Relaxed crystal structures

PbCd(CO3)2 (R-3), relaxed in r2SCAN:
{"group": "R-3", "cell": {"a": 5.104, "c": 17.353}, "sites": [["Pb", "3a", 0, 0, 0], ["Cd", "3b", 0, 0, 0.5], ["C", "6c", 0, 0, 0.2435], ["O", "18f", 0.0312, 0.2663, 0.2446]]}

MgHg(CO3)2 (R-3), relaxed in r2SCAN:
{"group": "R-3", "cell": {"a": 4.84, "c": 15.747}, "sites": [["Hg", "3a", 0, 0, 0], ["Mg", "3b", 0, 0, 0.5], ["C", "6c", 0, 0, 0.2433], ["O", "18f", 0.0386, 0.2826, 0.2437]]}

AgBi(CO3)2 (R-3), relaxed in r2SCAN:
{"group": "R-3", "cell": {"a": 5.111, "c": 17.356}, "sites": [["Ag", "3a", 0, 0, 0], ["Bi", "3b", 0, 0, 0.5], ["C", "6c", 0, 0, 0.2445], ["O", "18f", -0.0024, 0.2506, 0.2446]]}

LiBi(CO3)2 (R-3), relaxed in r2SCAN:
{"group": "R-3", "cell": {"a": 4.886, "c": 15.915}, "sites": [["Bi", "3a", 0, 0, 0], ["Li", "3b", 0, 0, 0.5], ["C", "6c", 0, 0, 0.2459], ["O", "18f", 0.0391, 0.2806, 0.2467]]}

LiSb(CO3)2 (R-3), relaxed in r2SCAN:
{"group": "R-3", "cell": {"a": 4.839, "c": 15.804}, "sites": [["Sb", "3a", 0, 0, 0], ["Li", "3b", 0, 0, 0.5], ["C", "6c", 0, 0, 0.2467], ["O", "18f", 0.0284, 0.279, 0.2473]]}

NaSb(CO3)2 (R-3), relaxed in r2SCAN:
{"group": "R-3", "cell": {"a": 4.985, "c": 16.844}, "sites": [["Sb", "3a", 0, 0, 0], ["Na", "3b", 0, 0, 0.5], ["C", "6c", 0, 0, 0.2537], ["O", "18f", 0.0045, 0.2604, 0.2536]]}

KBi(CO3)2 (R-3), relaxed in r2SCAN:
{"group": "R-3", "cell": {"a": 5.16, "c": 19.196}, "sites": [["Bi", "3a", 0, 0, 0], ["K", "3b", 0, 0, 0.5], ["C", "6c", 0, 0, 0.2631], ["O", "18f", -0.0092, 0.2447, 0.2623]]}

LiBi(CO3)2 (Pmc21), relaxed in r2SCAN:
{"group": "Pmc2_1", "cell": {"a": 5.01, "b": 8.108, "c": 5.959}, "sites": [["Bi", "2a", 0, 0.183, 0.76], ["Li", "2b", 0.5, 0.5407, 0.0994], ["C", "2a", 0, 0.5466, 0.8812], ["O", "2a", 0, 0.7024, 0.9246], ["O", "4c", 0.2207, 0.4683, 0.8582], ["C", "2b", 0.5, 0.9389, 0.0919], ["O", "2b", 0.5, 0.7912, 0.1727], ["O", "4c", 0.2746, 0.0098, 0.0604]]}

LiBi(CO3)2 (P21/m), relaxed in r2SCAN:
{"group": "P2_1/m", "cell": {"a": 7.185, "b": 4.958, "c": 6.492, "beta": 103.39}, "sites": [["Bi", "2e", 0.1752, 0.25, 0.3519], ["Li", "2e", 0.6616, 0.25, 0.2656], ["C", "2e", 0.1186, 0.25, 0.8158], ["O", "2e", 1.1012, 0.25, 1.0044], ["O", "4f", 0.1244, 0.0267, 0.7141], ["C", "2e", 0.6076, 0.25, 0.7008], ["O", "2e", 0.757, 0.25, 0.6167], ["O", "4f", 0.541, 0.4776, 0.7374]]}

LiBi(CO3)2 (Pmn21), relaxed in r2SCAN:
{"group": "Pmn2_1", "cell": {"a": 5.028, "b": 5.627, "c": 7.934}, "sites": [["Bi", "2a", 0, 0.521, 0.415], ["Li", "2a", 0, 1.0023, 0.0458], ["C", "2a", 0, 0.6665, 0.7634], ["O", "2a", 0, 0.6618, 0.9239], ["O", "4b", 0.2202, 0.6594, 0.6798], ["C", "2a", 0, 0.1701, 0.7479], ["O", "2a", 0, 0.1714, 0.5875], ["O", "4b", 0.22, 0.1607, 0.832]]}
